Relaxed point defects in MgZnSe2 (Pmn21)

Each is one defect in a periodic cell, named by the atoms that it adds and removes. Nearby atoms may have rearranged, and its site needn't be the most stable one. Unless it was free, the lattice is the bulk crystal's, which may come from another functional.

Ge in place of one Se atom (GeMg24Se47Zn24, charge +1, atomic moments summing to 0.5 μB), relaxed in r2SCAN+rVV10:
96
Lattice="0 8.203 -11.565 0 -8.203 -11.565 -12.239 8.203 0" pbc="T T T"
Se -4.306 3.225 -21.673
Zn -6.257 3.167 -20.18
Mg -10.139 7.028 -20.208
Se -1.721 1.243 -19.124
Se -6.05 1.109 -18.878
Se -10.202 4.986 -18.678
Se -6.161 5.087 -18.676
Se -10.032 9.09 -18.716
Mg -3.903 1.225 -17.528
Zn -0.006 -3.147 -17.314
Zn -8.182 5.039 -17.276
Mg -12.131 9.225 -17.318
Zn -4.162 5.157 -17.24
Mg -8.011 9.21 -17.229
Se -4.043 -0.945 -16.117
Se 0.001 -1.121 -15.935
Se -8.133 7.049 -15.882
Se -4.094 7.182 -15.89
Se -12.232 3.112 -15.817
Se -8.155 3.094 -15.796
Se -0.002 3.103 -15.83
Se -4.062 3.151 -15.845
Mg -6.079 -1.015 -14.564
Mg -2.089 -1.041 -14.506
Zn -10.208 3.065 -14.438
Zn -6.1 3.106 -14.433
Zn -2.033 3.122 -14.432
Mg -10.191 7.076 -14.423
Mg -6.111 7.122 -14.36
Mg -2.022 7.129 -14.428
Zn -10.197 11.278 -14.435
Se -10.17 1.046 -13.066
Se -6.102 1.071 -13.092
Se -2.035 1.075 -13.074
Se -10.209 9.238 -13.066
Se -2.127 -3.127 -12.96
Se -6.119 9.315 -13.05
Se -10.199 13.228 -12.959
Se -10.214 4.983 -12.869
Se -6.117 5.024 -12.893
Se -2.033 5.051 -12.926
Zn -0.075 -2.719 -11.832
Zn -4.2 -3.019 -11.565
Mg -12.192 0.898 -11.573
Mg -8.124 1.045 -11.56
Mg -4.078 1.11 -11.565
Mg -8.166 9.267 -11.554
Zn -12.219 13.199 -11.563
Zn -8.173 13.282 -11.563
Mg -0.001 1.058 -11.547
Zn -8.135 5.038 -11.467
Zn -4.068 5.081 -11.52
Mg -4.075 9.302 -11.543
Se -8.134 -1.103 -10.191
Se -4.086 -1.032 -10.169
Se -8.14 7.104 -10.175
Se -4.05 7.141 -10.176
Se -12.169 15.208 -10.171
Se -0.01 -1.099 -10.105
Se -8.222 11.345 -10.059
Se -8.18 3.08 -10.002
Se -4.089 3.15 -10.018
Se -0.018 3.101 -10.025
Ge -0.247 -5.5 -9.422
Zn -2.332 -4.554 -8.868
Mg -6.094 7.134 -8.665
Mg -1.982 7.126 -8.704
Mg -6.124 -1.063 -8.646
Mg -2.089 -0.988 -8.617
Zn -6.125 3.121 -8.628
Zn -2.056 3.155 -8.639
Mg -10.15 7.039 -8.635
Zn -10.228 11.275 -8.639
Zn -10.162 2.87 -8.543
Se -6.054 1.083 -7.274
Se -2.011 1.14 -7.251
Se -10.162 9.222 -7.3
Se -10.212 4.943 -7.163
Se -6.124 5.066 -7.146
Se -2.034 5.094 -7.146
Se -2.123 -3.002 -7.048
Zn -12.232 5.046 -5.752
Zn -8.166 5.042 -5.759
Zn -4.078 5.12 -5.766
Mg -12.189 9.243 -5.772
Mg -8.106 9.267 -5.8
Mg -4.043 1.112 -5.74
Se -12.233 7.091 -4.394
Se -8.16 7.107 -4.442
Se -8.147 3.121 -4.239
Se -4.068 3.193 -4.244
Zn -6.113 3.146 -2.855
Zn -2.024 3.099 -2.88
Mg -10.177 7.091 -2.901
Se -2.013 1.099 -1.468
Se -6.161 5.14 -1.442

Si in place of one Se atom (Mg12Se23SiZn12, charge +2), relaxed in r2SCAN+rVV10:
48
Lattice="0 8.203 -5.7825 0 8.203 5.7825 12.239 0 0" pbc="T T T"
Se 3.978 7.064 -4.473
Se 8.084 7.191 -4.448
Se 12.137 7.179 -4.233
Mg 6.058 7.167 -2.973
Mg 2.022 7.176 -2.879
Mg 10.002 7.154 -2.827
Zn 6.446 11.319 -2.798
Si 0.759 11.356 -2.613
Zn 10.492 11.326 -2.534
Se 5.991 9.288 -1.551
Se 6.273 5.118 -1.476
Se 1.78 9.422 -1.512
Se 10.186 5.027 -1.387
Se 10.068 9.226 -1.373
Se 6.015 13.258 -1.393
Se 2.1 5.054 -1.342
Se 1.787 13.165 -1.331
Se 10.08 13.347 -1.239
Zn 12.236 5.505 -0.31
Mg 12.196 0.707 -0.235
Mg 4.217 0.944 -0.134
Zn 4.292 5.212 -0.115
Mg 8.169 1.157 0.026
Mg 7.979 9.269 0.038
Mg 3.963 9.371 -0.046
Zn 4.018 13.164 0.019
Zn 8.204 5.039 0.092
Zn 8.005 13.326 0.06
Mg 12.061 9.217 0.164
Zn 12.044 13.379 0.184
Se 4.711 3.121 1.156
Se 8.09 7.095 1.349
Se 4 7.157 1.306
Se 12.172 7.033 1.495
Se 8.104 11.361 1.492
Se 12.195 11.359 1.549
Se 8.504 3.149 1.626
Se 4.03 11.32 1.573
Zn 2.522 3.272 1.739
Mg 6.063 7.093 2.828
Zn 10.142 11.324 2.848
Mg 2.038 7.07 2.905
Mg 10.037 7.099 2.922
Zn 1.976 11.325 2.901
Zn 6.118 11.322 2.91
Se 6.221 9.239 4.164
Se 10.157 9.305 4.223
Se 2.067 9.277 4.283

Si in place of one Se atom (Mg12Se23SiZn12, charge +4), relaxed in r2SCAN+rVV10:
48
Lattice="0 8.203 -5.7825 0 8.203 5.7825 12.239 0 0" pbc="T T T"
Se 8.089 7.118 -4.401
Se 4.066 7.057 -4.329
Se 12.17 7.079 -4.335
Mg 2.005 7.218 -2.969
Mg 6.122 7.094 -2.851
Mg 10.073 7.094 -2.893
Zn 6.448 11.317 -2.595
Zn 9.721 11.311 -2.523
Zn 2.407 11.294 -2.357
Se 10.158 9.235 -1.508
Se 6.027 9.264 -1.52
Se 10.086 5.018 -1.371
Se 1.966 9.202 -1.405
Se 2.026 4.961 -1.313
Se 6.119 5.033 -1.347
Se 6.062 13.286 -1.347
Se 10.149 13.293 -1.322
Se 1.988 13.314 -1.246
Zn 12.082 5.528 -0.273
Mg 12.116 0.831 -0.093
Mg 4.231 0.904 0.036
Mg 8.148 1.027 0.018
Zn 4.21 5.263 0.042
Mg 8.087 9.264 0.014
Zn 8.098 5.146 0.079
Mg 4.064 9.26 0.067
Mg 12.126 9.3 0.068
Zn 12.146 13.248 0.079
Zn 4.082 13.262 0.085
Zn 8.094 13.294 0.083
Si 1.621 3.046 0.154
Se 3.685 3.126 1.351
Se 8.108 7.142 1.378
Se 12.186 7.128 1.445
Se 8.124 3.137 1.489
Se 4.059 7.15 1.469
Se 4.104 11.33 1.537
Se 8.103 11.333 1.512
Se 12.149 11.34 1.559
Zn 2.016 11.326 2.664
Mg 2.007 7.019 2.874
Mg 6.14 7.145 2.931
Mg 10.087 7.114 2.904
Zn 6.126 11.307 2.938
Zn 10.098 11.3 2.897
Se 6.144 9.292 4.274
Se 10.147 9.285 4.251
Se 2.086 9.391 4.329

Si in place of one Se atom (Mg12Se23SiZn12, charge +1, atomic moments summing to 0.5 μB), relaxed in r2SCAN+rVV10:
48
Lattice="0 8.203 -5.7825 0 8.203 5.7825 12.239 0 0" pbc="T T T"
Se 12.235 7.415 -4.469
Se 4.095 7.147 -4.395
Se 8.136 7.149 -4.383
Mg 2.012 7.148 -2.963
Mg 10.223 7.141 -2.952
Mg 6.114 7.12 -2.867
Zn 6.133 11.322 -2.878
Zn 2.137 11.383 -2.752
Zn 10.153 11.371 -2.732
Se 2.13 5.047 -1.509
Se 10.132 5.034 -1.499
Se 10.147 9.25 -1.494
Se 2.066 9.269 -1.515
Se 6.111 9.282 -1.534
Se 6.111 13.271 -1.395
Se 6.127 5.056 -1.348
Se 2.087 13.264 -1.193
Se 10.125 13.263 -1.173
Zn 0.022 4.531 -0.473
Mg 12.225 9.944 -0.358
Mg 0.008 1.444 -0.1
Mg 4.057 1.061 -0.034
Mg 8.195 1.063 -0.023
Zn 4.084 5.075 0.016
Zn 8.17 5.062 0.021
Mg 8.105 9.245 0.022
Mg 4.112 9.254 0.009
Zn 4.168 13.292 0.097
Zn 8.045 13.296 0.106
Zn 12.225 13.483 0.108
Se 4.048 7.103 1.375
Se 8.19 7.093 1.381
Se 4.053 3.134 1.513
Se 8.206 3.133 1.528
Se 4.16 11.307 1.499
Se 8.074 11.305 1.503
Se 12.233 6.138 1.558
Se -0.001 11.489 1.587
Si 12.214 3.732 1.801
Zn 2.145 11.279 2.829
Zn 10.09 11.274 2.83
Mg 2.052 6.989 2.932
Mg 10.182 6.982 2.947
Mg 6.118 7.132 2.87
Zn 6.119 11.304 2.974
Se 2.028 9.249 4.178
Se 10.22 9.248 4.184
Se 6.128 9.26 4.286

Si in place of one Se atom (Mg12Se23SiZn12, charge +3, atomic moments summing to 0.5 μB), loosely relaxed in r2SCAN+rVV10:
48
Lattice="0 8.203 -5.7825 0 8.203 5.7825 12.239 0 0" pbc="T T T"
Se 4.039 7.058 -4.523
Se 8.068 7.162 -4.44
Se 12.197 7.183 -4.28
Zn 2.386 11.135 -2.98
Mg 2.099 7.05 -2.946
Mg 6.054 7.1 -2.933
Mg 10.05 7.161 -2.924
Zn 6.268 11.262 -2.898
Zn 10.162 11.455 -2.673
Se 2.099 9.213 -1.568
Se 6.132 9.246 -1.579
Se 10.08 5.049 -1.461
Se 10.199 9.304 -1.532
Se 6.089 13.238 -1.474
Se 2.132 5.001 -1.412
Se 6.12 5.054 -1.404
Se 1.776 13.165 -1.355
Se 10.048 13.363 -1.176
Zn 12.214 5.347 -0.572
Mg 12.217 0.731 -0.264
Mg 0.039 9.699 -0.265
Mg 4.134 1.022 -0.073
Mg 8.154 1.104 -0.005
Zn 4.161 5.093 0.026
Zn 8.095 5.092 0.037
Mg 4.155 9.246 -0.029
Mg 8.124 9.296 -0.032
Zn 4.278 13.184 0.085
Zn 7.951 13.295 0.105
Zn 12.038 13.349 0.239
Se 4.081 7.107 1.349
Se 8.158 7.139 1.308
Se 4.27 3.099 1.418
Se 8.318 3.17 1.522
Se 4.069 11.277 1.5
Se 8.064 11.325 1.495
Se 0.005 6.414 1.616
Se 12.195 11.348 1.594
Si 0.285 4.253 2.599
Mg 6.14 7.144 2.843
Zn 10.078 11.309 2.835
Mg 2.174 7.085 2.947
Mg 10.04 7.086 2.936
Zn 2.052 11.297 2.85
Zn 6.089 11.296 2.939
Se 2.059 9.275 4.227
Se 6.153 9.261 4.235
Se 10.162 9.292 4.203

Si in place of one Se atom (Mg24Se47SiZn24, charge -2), relaxed in r2SCAN+rVV10:
96
Lattice="0 8.203 -11.565 0 -8.203 -11.565 -12.239 8.203 0" pbc="T T T"
Se -4.111 3.13 -21.605
Zn -6.131 3.118 -20.268
Zn -1.873 3.098 -20.334
Mg -10.224 7.168 -20.26
Se -2.082 1.052 -18.832
Se -10.159 9.261 -18.833
Se -10.207 5.069 -18.744
Se -6.14 5.05 -18.743
Mg -4.103 1.063 -17.36
Mg 0 1.068 -17.406
Zn -4.082 5.086 -17.352
Mg -8.14 9.267 -17.361
Zn 0.001 -3.123 -17.334
Zn -8.167 5.079 -17.349
Se -4.107 -1.086 -15.981
Se 0 -1.074 -15.989
Se -8.133 7.118 -15.983
Se -4.114 7.117 -15.979
Se -8.151 3.133 -15.86
Se -0.002 3.129 -15.854
Se -0.001 -5.068 -15.849
Se -4.107 3.138 -15.842
Mg -2.051 -1.091 -14.485
Zn -2.048 3.114 -14.476
Mg -10.188 7.115 -14.487
Mg -2.05 7.104 -14.507
Zn -10.194 11.324 -14.478
Mg -6.117 -1.081 -14.44
Zn -10.191 3.136 -14.44
Zn -6.129 3.118 -14.437
Mg -6.123 7.121 -14.442
Se -10.172 1.048 -13.166
Se -6.127 1.077 -13.071
Se -2.045 1.078 -13.116
Se -10.196 9.286 -13.119
Se -6.115 9.278 -13.072
Se -2.069 -3.127 -12.979
Se -2.036 5.048 -12.968
Se -10.174 5.079 -12.98
Se -10.206 13.255 -12.97
Se -6.111 5.054 -12.934
Mg -0.001 -7.103 -11.609
Mg -8.204 1.103 -11.571
Mg -4.072 1.057 -11.577
Mg 0 1.075 -11.589
Zn -4.069 5.073 -11.557
Mg -8.171 9.262 -11.579
Mg -4.039 9.304 -11.572
Zn -8.175 13.277 -11.557
Zn -0.001 -3.307 -11.458
Zn -4.059 -3.165 -11.549
Zn -8.182 5.042 -11.549
Zn 0 5.065 -11.549
Se -8.166 -1.081 -10.208
Se -4.077 -1.094 -10.201
Se 0 -1.043 -10.244
Se -8.163 7.113 -10.202
Se -4.074 7.12 -10.208
Se -0.001 7.085 -10.231
Si 0 -5.137 -10.09
Se -4.045 3.128 -10.061
Se -0.001 3.122 -10.061
Se -8.197 11.332 -10.062
Se -8.127 3.133 -10.041
Zn -10.366 3.108 -8.769
Mg -6.12 -1.084 -8.697
Mg -1.999 -1.133 -8.709
Zn -6.11 3.115 -8.699
Zn -2.026 3.105 -8.655
Mg -10.24 7.074 -8.708
Mg -6.12 7.12 -8.696
Mg -2.016 7.162 -8.694
Zn -10.216 11.317 -8.655
Se -6.097 1.075 -7.319
Se -2.035 1.05 -7.319
Se -10.205 9.259 -7.319
Se -6.145 9.28 -7.321
Se -6.101 5.051 -7.176
Se -2.033 5.064 -7.179
Se -2.076 -3.154 -7.143
Se -10.164 5.052 -7.141
Zn -0.002 -3.136 -5.825
Mg -4.07 1.06 -5.8
Mg -0.001 1.066 -5.796
Zn -8.158 5.083 -5.783
Zn -4.073 5.079 -5.784
Mg -8.172 9.264 -5.801
Se -0.001 -1.1 -4.438
Se -8.126 7.117 -4.415
Se -8.133 3.137 -4.274
Se -4.087 3.132 -4.294
Zn -6.109 3.116 -2.872
Zn -2.048 3.131 -2.871
Mg -10.191 7.11 -2.942
Se -2.07 1.042 -1.601
Se -6.131 5.053 -1.369

Si in place of one Se atom (Mg24Se47SiZn24), relaxed in r2SCAN+rVV10:
96
Lattice="0 8.203 -11.565 0 -8.203 -11.565 -12.239 8.203 0" pbc="T T T"
Se 0 -0.909 -21.798
Se -4.106 3.176 -21.565
Zn -6.137 3.152 -20.196
Zn -1.995 3.292 -20.232
Mg -10.217 7.178 -20.242
Se -2.052 1.166 -18.918
Se -10.187 9.363 -18.914
Se -10.209 5.078 -18.737
Se -6.11 5.076 -18.671
Mg -4.072 1.127 -17.379
Mg -0.001 1.14 -17.413
Mg -8.166 9.325 -17.376
Zn -0.002 -3.114 -17.336
Zn -8.174 5.095 -17.331
Zn -4.138 5.101 -17.168
Se -4.086 -1.036 -16.002
Se -0.003 -1.025 -16.035
Se -8.151 7.161 -16.003
Se -8.12 3.118 -15.878
Se -4.093 7.177 -15.877
Se 0 -5.06 -15.841
Se -0.001 3.121 -15.753
Se -4.081 3.112 -15.742
Mg -2.033 -1.023 -14.526
Zn -10.141 3.114 -14.512
Mg -10.204 7.181 -14.529
Mg -6.08 -1.042 -14.421
Zn -6.136 3.105 -14.392
Zn -2.026 3.111 -14.359
Mg -6.161 7.16 -14.421
Mg -2.041 7.169 -14.374
Zn -10.215 11.31 -14.359
Se -2.12 -3.114 -13.073
Se -10.106 5.089 -13.079
Se -2.024 1.035 -13
Se -6.118 1.086 -13.014
Se -10.191 1.156 -13.031
Se -10.216 9.236 -13
Se -6.123 9.291 -13.017
Se -6.111 -3.125 -12.923
Se -6.125 5.073 -12.93
Se -2.036 5.073 -12.889
Se -10.203 13.275 -12.889
Zn -12.227 4.559 -12.042
Mg 0.001 -6.819 -11.553
Zn -4.075 -3.138 -11.53
Mg 0 0.951 -11.501
Mg -8.155 1.109 -11.499
Mg -4.083 1.074 -11.503
Zn -8.155 5.064 -11.534
Zn -4.095 5.092 -11.526
Zn 0.001 5.141 -11.5
Mg -8.156 9.275 -11.503
Mg -4.087 9.312 -11.5
Zn -8.146 13.294 -11.525
Se -8.153 -1.075 -10.165
Se -4.046 -1.099 -10.16
Se -8.192 7.101 -10.162
Se -4.088 7.128 -10.166
Se -0.002 3.1 -10.06
Se -8.132 3.177 -9.999
Se -4.069 3.159 -10.021
Se -12.237 6.434 -10.04
Se -8.173 11.36 -10.021
Si -12.237 3.816 -9.809
Mg -6.106 -1.084 -8.658
Zn -10.243 3.281 -8.666
Mg -6.134 7.119 -8.659
Mg -2.023 7.181 -8.678
Mg -2.06 -1.22 -8.578
Zn -6.103 3.149 -8.627
Zn -2.03 3.119 -8.643
Mg -10.177 6.979 -8.579
Zn -10.214 11.32 -8.643
Se -2.014 1.036 -7.337
Se -6.111 1.085 -7.304
Se -10.226 9.236 -7.339
Se -6.128 9.289 -7.307
Se -2.033 5.081 -7.173
Se -6.131 5.076 -7.106
Se -2.105 -3.138 -6.933
Se -10.134 5.06 -6.934
Mg -4.066 1.047 -5.809
Mg -0.001 1.062 -5.78
Zn -4.068 5.103 -5.765
Mg -8.173 9.243 -5.813
Zn 0 -3.101 -5.645
Zn -8.103 5.092 -5.601
Se 0 -1.037 -4.319
Se -4.117 3.125 -4.309
Se -8.147 7.171 -4.314
Se -8.156 3.106 -4.172
Zn -2.095 3.113 -2.941
Zn -6.1 3.115 -2.821
Mg -10.199 7.168 -2.809
Se -2.048 1.154 -1.462

Si in place of one Se atom (Mg24Se47SiZn24, charge -1, atomic moments summing to 0.4 μB), relaxed in r2SCAN+rVV10:
96
Lattice="0 8.203 -11.565 0 -8.203 -11.565 -12.239 8.203 0" pbc="T T T"
Se -4.122 3.114 -21.592
Zn -1.964 3.043 -20.286
Zn -6.139 3.102 -20.227
Mg -10.206 7.12 -20.244
Se -2.085 1.026 -18.82
Se -10.152 9.222 -18.818
Se -10.201 5.034 -18.732
Se -6.128 5.041 -18.72
Mg 0 1.059 -17.383
Mg -4.11 1.052 -17.342
Zn -12.237 5.066 -17.333
Zn -8.163 5.063 -17.335
Zn -4.081 5.063 -17.32
Mg -8.127 9.253 -17.34
Se -4.102 -1.104 -15.977
Se -0.001 -1.091 -15.986
Se -8.136 7.1 -15.972
Se -4.086 7.107 -15.958
Se -8.145 3.106 -15.859
Se 0 -5.087 -15.848
Se -4.088 3.118 -15.817
Se 0.001 3.115 -15.831
Mg -2.049 -1.085 -14.486
Zn -10.181 3.127 -14.463
Mg -10.192 7.118 -14.485
Mg -2.034 7.117 -14.46
Mg -6.12 -1.104 -14.448
Zn -6.124 3.102 -14.433
Zn -2.036 3.1 -14.438
Mg -6.118 7.1 -14.442
Zn -10.203 11.299 -14.436
Se -10.181 1.081 -13.104
Se -6.114 1.055 -13.08
Se -2.038 1.058 -13.087
Se -10.2 9.259 -13.084
Se -6.121 9.261 -13.077
Se -2.079 -3.138 -12.996
Se -10.163 5.067 -12.994
Se -6.119 5.034 -12.929
Se -2.038 5.047 -12.942
Se -10.201 13.248 -12.944
Zn -0.004 -3.327 -11.605
Mg -4.073 1.041 -11.566
Mg -0.001 1.027 -11.555
Mg -12.23 1.146 -11.587
Mg -8.159 1.074 -11.56
Mg -8.163 9.245 -11.564
Mg -4.075 9.279 -11.556
Zn -4.067 -3.174 -11.541
Zn -8.177 5.031 -11.539
Zn -4.078 5.05 -11.545
Zn 0.001 5.085 -11.54
Zn -8.162 13.255 -11.545
Se -8.16 -1.104 -10.199
Se -4.075 -1.114 -10.194
Se -0.001 -1.147 -10.248
Se -8.165 7.089 -10.193
Se -4.078 7.099 -10.2
Se 0.001 7.147 -10.213
Se -0.001 3.123 -10.063
Se -8.115 3.11 -10.03
Se -4.054 3.11 -10.048
Se -8.185 11.314 -10.047
Si 0 -4.956 -9.946
Mg -2.007 -1.156 -8.697
Mg -6.116 -1.104 -8.688
Zn -10.271 3.024 -8.727
Zn -6.099 3.1 -8.665
Zn -2.025 3.09 -8.653
Mg -10.234 7.041 -8.698
Mg -6.122 7.098 -8.688
Mg -2.032 7.127 -8.679
Zn -10.217 11.286 -8.655
Se -2.031 1.031 -7.325
Se -6.099 1.052 -7.309
Se -10.209 9.227 -7.325
Se -6.14 9.255 -7.311
Se -6.112 5.038 -7.158
Se -2.036 5.039 -7.168
Se -2.07 -3.189 -7.136
Se -10.172 5.004 -7.143
Zn 0.001 -3.153 -5.798
Mg -4.065 1.036 -5.802
Mg -0.001 1.043 -5.798
Zn -8.161 5.06 -5.761
Zn -4.076 5.059 -5.774
Mg -8.174 9.238 -5.804
Se 0.001 -1.111 -4.417
Se -8.153 7.103 -4.398
Se -8.151 3.117 -4.253
Se -4.091 3.106 -4.293
Zn -6.113 3.102 -2.869
Zn -2.056 3.119 -2.894
Mg -10.203 7.115 -2.898
Se -2.049 1.08 -1.53
Se -6.123 5.036 -1.367

C in place of one Se atom (CMg12Se23Zn12, atomic moments summing to 1 μB), loosely relaxed in r2SCAN+rVV10:
48
Lattice="0 8.203 -5.7825 0 8.203 5.7825 12.239 0 0" pbc="T T T"
Se 0.001 7.119 -4.401
Se 4.065 7.135 -4.403
Se 8.174 7.133 -4.4
Mg 2.031 7.117 -2.858
Mg 6.119 7.126 -2.886
Mg 10.209 7.121 -2.856
Zn 6.12 11.307 -2.892
Zn 1.996 11.268 -2.824
Zn 10.242 11.288 -2.827
Se 6.114 9.283 -1.492
Se 1.962 9.234 -1.409
Se 10.26 9.249 -1.42
Se 2.002 13.302 -1.442
Se 6.12 13.261 -1.39
Se 10.241 13.322 -1.445
Se 1.992 5.07 -1.302
Se 6.124 5.065 -1.339
Se 10.269 5.085 -1.288
Mg 4.048 1.056 -0.054
Mg 0 1.077 -0.016
Mg 8.179 1.06 -0.044
Zn 4.064 5.054 0.031
Zn 8.188 5.064 0.03
Mg 4.064 9.285 0.021
Mg 8.164 9.292 0.02
Zn -0.001 13.279 0.005
Zn 4.057 13.318 -0.019
Zn 8.186 13.321 -0.021
Zn 0.03 5.316 0.287
Mg 12.221 9.063 0.258
C 12.229 7.031 1.297
Se 4.015 7.107 1.388
Se 8.221 7.117 1.389
Se 0.002 3.141 1.518
Se 4.047 3.093 1.534
Se 8.191 3.102 1.533
Se 12.232 11.333 1.51
Se 4.05 11.386 1.52
Se 8.194 11.392 1.522
Mg 1.809 7.119 2.701
Mg 10.426 7.157 2.704
Mg 6.118 7.129 2.878
Zn 1.999 11.356 2.938
Zn 6.122 11.365 2.886
Zn 10.238 11.371 2.955
Se 1.998 9.232 4.185
Se 6.117 9.302 4.236
Se 10.23 9.252 4.202

C in place of one Se atom (CMg12Se23Zn12, charge +2), relaxed in r2SCAN+rVV10:
48
Lattice="0 8.203 -5.7825 0 8.203 5.7825 12.239 0 0" pbc="T T T"
Se 0.005 7.426 -4.496
Se 8.153 7.14 -4.312
Se 3.973 7.056 -4.247
Mg 6.098 7.054 -2.865
Mg 10.264 7.165 -2.918
Mg 1.84 6.997 -2.834
Zn 6.534 11.369 -2.51
Zn 9.766 11.411 -2.463
Zn 2.196 11.176 -2.371
Se 2.08 4.646 -1.462
Se 6.085 9.261 -1.538
Se 10.189 9.308 -1.488
Se 6.204 4.997 -1.33
Se 10.27 5.14 -1.298
Se 1.982 9.086 -1.329
Se 6.107 13.342 -1.289
Se 10.206 13.386 -1.259
Se 2.006 13.229 -1.242
Mg 0.3 1.566 -0.309
Zn 4.138 5.037 -0.109
Mg 3.898 0.913 -0.016
Mg 8.131 9.27 0.05
Mg 8.172 1.063 0.083
C 1.171 3.572 0.063
Zn 8.228 5.232 0.055
Mg 4.112 9.147 0.073
Mg 12.146 9.337 0.128
Zn 4.078 13.285 0.116
Zn 8.151 13.331 0.139
Zn 12.229 13.436 0.192
Zn 12.146 5.054 0.34
Se 2.855 3.13 1.112
Se 4.115 6.942 1.343
Se 12.123 7.142 1.448
Se 8.175 3.215 1.533
Se 8.137 7.187 1.479
Se 4.227 11.268 1.456
Se 8.186 11.343 1.556
Se 12.212 11.419 1.57
Mg 2.017 6.843 2.745
Zn 2.153 11.035 2.665
Mg 6.079 7.189 2.949
Mg 10.152 7.276 3.03
Zn 6.179 11.247 2.973
Zn 10.181 11.385 3.003
Se 2.159 9.007 3.967
Se 6.077 9.284 4.43
Se 10.238 9.414 4.411

C in place of one Se atom (CMg12Se23Zn12, charge +4), relaxed in r2SCAN+rVV10:
48
Lattice="0 8.203 -5.7825 0 8.203 5.7825 12.239 0 0" pbc="T T T"
Se 8.154 7.115 -4.358
Se 4.02 7.109 -4.263
Se 12.149 7.115 -4.321
Mg 6.149 7.107 -2.882
Mg 1.921 7.208 -2.888
Mg 10.117 7.117 -2.814
Zn 9.734 11.345 -2.475
Zn 6.513 11.358 -2.482
Zn 1.985 11.283 -2.35
Se 2.421 4.917 -1.519
Se 6.09 9.257 -1.508
Se 10.218 9.275 -1.478
Se 6.373 4.999 -1.428
Se 10.196 5.029 -1.313
Se 1.992 9.19 -1.328
Se 6.081 13.325 -1.272
Se 10.197 13.317 -1.284
Se 1.99 13.308 -1.193
Mg 12.231 0.699 -0.257
Zn 4.473 5.326 -0.151
Mg 4.022 0.844 -0.1
C 1.562 4.277 0.035
Mg 8.15 9.24 0.038
Mg 8.125 1.035 0.09
Zn 12.046 5.149 0.117
Zn 8.234 5.15 0.138
Mg 4.131 9.227 0.082
Mg 12.147 9.275 0.146
Zn 4.078 13.293 0.138
Zn 8.147 13.3 0.116
Zn 12.173 13.251 0.166
Se 2.738 3.331 1.106
Se 4.102 7.035 1.41
Se 8.121 7.143 1.439
Se 8.132 3.153 1.548
Se 12.154 7.084 1.469
Se 4.168 11.311 1.527
Se 8.189 11.317 1.517
Se 12.214 11.336 1.627
Zn 2.098 11.043 2.701
Mg 2.02 6.946 2.826
Zn 6.195 11.237 2.908
Mg 6.127 7.154 2.963
Mg 10.096 7.17 2.977
Zn 10.153 11.306 2.957
Se 2.047 9.129 4.151
Se 10.129 9.327 4.341
Se 6.102 9.296 4.355

C in place of one Se atom (CMg12Se23Zn12, charge +1, atomic moments summing to 0.5 μB), relaxed in r2SCAN+rVV10:
48
Lattice="0 8.203 -5.7825 0 8.203 5.7825 12.239 0 0" pbc="T T T"
Se 4.119 7.155 -4.407
Se 8.121 7.156 -4.407
Se 0.001 7.393 -4.438
Mg 2.055 7.13 -2.966
Mg 10.185 7.132 -2.968
Mg 6.119 7.152 -2.853
Zn 6.119 11.265 -2.901
Zn 2.238 11.363 -2.733
Zn 10 11.366 -2.738
Se 10.162 5.061 -1.45
Se 2.072 9.251 -1.505
Se 6.119 9.279 -1.459
Se 10.166 9.254 -1.509
Se 2.076 5.059 -1.449
Se 6.126 13.231 -1.415
Se 6.12 5.075 -1.346
Se 2.096 13.25 -1.195
Se 10.151 13.251 -1.198
Mg -0.001 10.218 -0.546
Zn -0.001 5.456 -0.267
Mg 4.015 1.018 -0.116
Mg 8.223 1.019 -0.116
Mg 0.001 1.349 -0.112
Zn 4.08 5.098 0.028
Zn 8.159 5.099 0.028
Mg 4.087 9.242 0.074
Mg 8.153 9.246 0.071
Zn 4.186 13.297 0.086
Zn 8.064 13.298 0.087
Zn 0.003 13.48 0.122
Se 3.941 7.074 1.441
Se 8.306 7.077 1.435
Se 4.069 3.094 1.465
Se 8.168 3.094 1.465
Se 4.124 11.334 1.538
Se 8.118 11.335 1.538
Se 0.001 11.495 1.586
C 0.003 5.68 1.686
Se 0 3.672 1.863
Mg 1.719 6.787 2.759
Mg 10.525 6.791 2.758
Mg 6.124 7.095 2.848
Zn 2.09 11.263 2.878
Zn 10.15 11.263 2.878
Zn 6.12 11.317 2.968
Se 1.96 9.149 4.106
Se 10.279 9.151 4.108
Se 6.119 9.246 4.242

C in place of one Se atom (CMg12Se23Zn12, charge +3, atomic moments summing to 0.6 μB), loosely relaxed in r2SCAN+rVV10:
48
Lattice="0 8.203 -5.7825 0 8.203 5.7825 12.239 0 0" pbc="T T T"
Se 12.227 7.422 -4.514
Se 3.998 7.064 -4.265
Se 8.149 7.14 -4.338
Mg 1.863 7.114 -2.901
Mg 6.121 7.067 -2.867
Mg 10.24 7.199 -2.943
Zn 6.571 11.363 -2.502
Zn 9.785 11.383 -2.441
Zn 2.116 11.182 -2.319
Se 2.159 4.733 -1.459
Se 6.089 9.261 -1.54
Se 10.222 9.288 -1.466
Se 10.175 5.111 -1.404
Se 6.237 5 -1.34
Se 1.997 9.09 -1.296
Se 6.115 13.334 -1.297
Se 10.207 13.367 -1.254
Se 2.023 13.245 -1.225
Mg 0.239 1.496 -0.232
Mg 3.931 0.877 -0.068
Zn 4.22 5.135 -0.11
C 1.297 3.707 0.014
Mg 8.136 9.236 0.031
Mg 8.182 1.058 0.066
Zn 12.007 5.023 0.099
Zn 8.218 5.204 0.091
Mg 4.143 9.169 0.09
Zn 4.103 13.276 0.11
Zn 8.149 13.323 0.133
Mg 12.154 9.263 0.173
Zn 12.223 13.419 0.163
Se 2.802 3.157 1.119
Se 4.138 6.973 1.392
Se 12.178 6.991 1.416
Se 8.214 3.19 1.538
Se 8.187 7.168 1.48
Se 4.209 11.288 1.486
Se 8.154 11.318 1.517
Se 12.209 11.408 1.555
Zn 2.118 11.053 2.638
Mg 2.041 6.858 2.78
Zn 10.144 11.335 2.918
Mg 6.142 7.18 2.958
Mg 10.205 7.234 3.018
Zn 6.182 11.248 2.966
Se 2.095 9.059 3.996
Se 6.092 9.291 4.411
Se 10.248 9.409 4.377
